Relaxed surfaces of CsGeAlO4 (Pna21)

Miller indices refer to the conventional cell with roughly a = 9.2 Å, b = 9.6 Å, c = 5.5 Å. A slab's termination, or an adsorbate's site, needn't be the most stable one. Unless it was free, the lattice is the bulk crystal's, which may come from another functional.

A (100) slab (8 Al, 8 Cs, 8 Ge and 32 O atoms), relaxed in r2SCAN:
56
Lattice="5.4867 0 0 0 9.4751 0 0 0 35.0889" pbc="T T F"
Cs 1.482 2.783 8.448
O 0.108 0.072 8.901
Al 4.417 0.688 10.141
O 4.442 2.445 10.103
Ge 1.196 8.874 10.149
O 2.712 0.294 10.207
O 1.612 7.21 10.273
O 5.263 5.092 10.518
O 2.495 4.432 10.63
Ge 4.111 3.91 11.021
Al 1.324 5.675 11.059
O 0.02 9.445 11.393
O 4.24 3.553 12.724
O 1.372 5.939 12.789
Cs 4.03 7.512 12.944
Cs 1.434 1.941 12.988
Al 4.132 3.856 14.439
Ge 1.366 5.569 14.485
O 2.503 4.308 14.919
O 5.25 5.096 14.997
O 2.608 0.292 15.215
O 4.595 2.363 15.216
O 5.342 9.084 15.231
O 1.855 7.004 15.334
Ge 4.178 0.779 15.8
Al 1.429 8.62 15.84
O 4.193 0.879 17.523
Cs 1.391 2.841 17.533
Cs 4.135 6.635 17.556
O 1.45 8.597 17.566
Al 4.173 0.855 19.249
Ge 1.435 8.696 19.289
O 4.598 2.471 19.755
O 2.599 0.391 19.858
O 1.852 7.112 19.873
O 5.351 9.184 19.874
O 2.506 4.379 20.092
O 5.246 5.167 20.17
Ge 4.11 3.907 20.604
Al 1.389 5.619 20.649
Cs 1.287 1.963 22.145
Cs 4.178 7.534 22.101
O 4.115 3.537 22.3
O 1.497 5.922 22.365
O 2.764 0.031 23.696
Al 4.067 3.8 24.03
Ge 1.368 5.565 24.068
O 5.238 5.043 24.458
O 2.52 4.383 24.571
O 4.356 2.265 24.816
Ge 3.939 0.601 24.94
Al 1.674 8.788 24.948
O 5.455 9.181 24.881
O 1.698 7.031 24.986
O 2.851 9.403 26.188
Cs 4.225 6.692 26.641

A (100) slab (8 Al, 8 Cs, 8 Ge and 32 O atoms), relaxed in r2SCAN with the first 28 atoms held:
56
Lattice="5.4867 0 0 0 9.4751 0 0 0 33.3774" pbc="T T F"
Al 4.1 0.808 12.869
Ge 1.359 8.659 12.875
O 2.509 0.367 13.461
O 4.58 2.364 13.493
O 2.512 4.351 13.515
O 5.252 5.104 13.508
O 1.837 7.101 13.477
O 5.256 9.089 13.454
Ge 4.102 3.922 14.094
Al 1.357 5.546 14.101
Cs 1.29 1.92 15.83
O 4.121 3.824 15.821
O 1.377 5.651 15.827
Cs 4.033 7.555 15.819
Al 4.1 3.929 17.548
Ge 1.359 5.553 17.554
O 2.509 4.371 18.14
O 5.256 5.124 18.133
O 2.512 0.386 18.194
O 4.58 2.374 18.172
O 1.837 7.112 18.156
O 5.252 9.108 18.187
Ge 4.102 0.816 18.773
Al 1.357 8.667 18.779
O 4.121 0.913 20.5
Cs 1.29 2.817 20.509
Cs 4.033 6.658 20.498
O 1.377 8.562 20.506
Ge 1.37 5.592 8.091
Al 4.099 3.813 8.525
O 2.478 4.297 8.617
O 5.256 5.046 8.642
O 4.573 2.226 8.724
O 2.41 0.398 8.901
O 5.134 8.917 8.946
O 1.801 7.007 8.981
Ge 4.034 0.69 9.41
Al 1.295 8.644 9.425
O 4.11 0.978 11.134
Cs 1.311 2.693 11.203
Cs 4.073 6.734 11.185
O 1.387 8.561 11.158
Al 4.096 0.777 22.235
Ge 1.353 8.669 22.238
O 5.468 4.961 22.428
O 2.707 4.414 22.666
O 2.466 0.422 22.809
O 5.212 8.997 22.792
O 4.635 2.288 22.924
O 1.902 7.136 22.865
Ge 4.289 3.965 23.276
Al 1.437 5.495 23.266
O 4.411 4.211 24.997
O 1.181 5.35 24.987
Cs 1.534 2.481 25.126
Cs 4.155 7.082 25.109

A (100) slab (8 Al, 8 Cs, 8 Ge and 32 O atoms), relaxed in r2SCAN with the first 28 atoms held:
56
Lattice="5.4867 0 0 0 9.4751 0 0 0 33.3774" pbc="T T F"
Al 4.1 0.808 12.869
Ge 1.359 8.659 12.875
O 2.509 0.367 13.461
O 4.58 2.364 13.493
O 2.512 4.351 13.515
O 5.252 5.104 13.508
O 1.837 7.101 13.477
O 5.256 9.089 13.454
Ge 4.102 3.922 14.094
Al 1.357 5.546 14.101
Cs 1.29 1.92 15.83
O 4.121 3.824 15.821
O 1.377 5.651 15.827
Cs 4.033 7.555 15.819
Al 4.1 3.929 17.548
Ge 1.359 5.553 17.554
O 2.509 4.371 18.14
O 5.256 5.124 18.133
O 2.512 0.386 18.194
O 4.58 2.374 18.172
O 1.837 7.112 18.156
O 5.252 9.108 18.187
Ge 4.102 0.816 18.773
Al 1.357 8.667 18.779
O 4.121 0.913 20.5
Cs 1.29 2.817 20.509
Cs 4.033 6.658 20.498
O 1.377 8.562 20.506
Ge 1.372 5.6 8.078
Al 4.098 3.821 8.515
O 2.475 4.299 8.603
O 5.257 5.051 8.626
O 4.571 2.235 8.733
O 2.41 0.403 8.902
O 5.135 8.924 8.943
O 1.798 7.01 8.981
Ge 4.033 0.694 9.41
Al 1.295 8.647 9.424
O 4.11 0.975 11.135
Cs 1.31 2.693 11.194
Cs 4.075 6.738 11.176
O 1.387 8.563 11.157
Al 4.092 0.77 22.234
Ge 1.35 8.667 22.237
O 5.46 4.959 22.438
O 2.698 4.404 22.731
O 2.462 0.42 22.809
O 5.206 8.986 22.79
O 4.635 2.281 22.917
O 1.91 7.131 22.85
Ge 4.296 3.952 23.296
Al 1.424 5.506 23.28
O 4.463 4.163 25.018
O 1.145 5.424 25.003
Cs 1.554 2.506 25.145
Cs 4.115 7.061 25.132
